Relaxed surfaces of Y4RhSe3 (Cmmm)

Miller indices refer to the conventional cell with roughly a = 8.2 Å, b = 11.6 Å, c = 4.0 Å. A slab's termination, or an adsorbate's site, needn't be the most stable one. Unless it was free, the lattice is the bulk crystal's, which may come from another functional.

A (010) slab (3 Rh, 9 Se and 12 Y atoms), relaxed in r2SCAN with the first 8 atoms held:
24
Lattice="4.0192 0 0 0 8.2969 0 0 0 29.9843" pbc="T T F"
Y 0 4.148 13.478
Se 2.01 2.074 13.592
Se 2.01 6.223 13.592
Y 0 0 13.706
Rh 0 0 16.506
Y 2.01 1.877 16.506
Se 0 4.148 16.506
Y 2.01 6.42 16.506
Se 2.01 2.003 7.521
Se 2.01 6.294 7.521
Y 0 0 7.971
Y 0 4.148 7.97
Y 2.01 2.297 10.639
Rh 0 4.148 10.619
Y 2.01 6 10.639
Se 0 0 10.729
Y 0 0 19.308
Se 2.01 2.083 19.425
Se 2.01 6.214 19.425
Y 0 4.148 19.654
Se 0 0 22.283
Y 2.01 2.259 22.271
Y 2.01 6.038 22.271
Rh 0 4.148 22.385

A (201) slab (4 Rh, 12 Se and 16 Y atoms), relaxed in r2SCAN:
32
Lattice="8.2055 0 0 -0.0735 8.2052 0 0 0 24.2346" pbc="T T F"
Se 7.933 3.886 7.635
Se 7.859 7.93 7.644
Se 3.815 7.967 7.635
Rh 3.854 3.888 7.789
Y 5.825 1.916 7.883
Y 1.864 5.842 7.883
Y 5.733 5.785 7.895
Y 1.912 1.93 8.081
Y 3.814 3.848 10.523
Y 7.988 8.06 10.598
Y 3.786 0.034 10.673
Se 6 1.911 10.682
Y 0 3.786 10.673
Se 1.857 6.017 10.682
Se 5.936 5.99 10.685
Rh 1.803 1.819 10.835
Rh 0.166 0.168 13.399
Se 4.165 4.202 13.55
Se 4.174 0.076 13.552
Y 6.388 1.953 13.562
Y 2.112 2.131 13.636
Se 0.038 4.175 13.552
Y 1.895 6.405 13.562
Y 6.287 6.343 13.711
Y 0.056 0.057 16.154
Y 4.367 4.407 16.339
Y 4.349 0.07 16.352
Y 0.031 4.35 16.352
Rh 6.247 6.303 16.446
Se 6.286 2.224 16.6
Se 2.241 2.262 16.59
Se 2.168 6.306 16.6
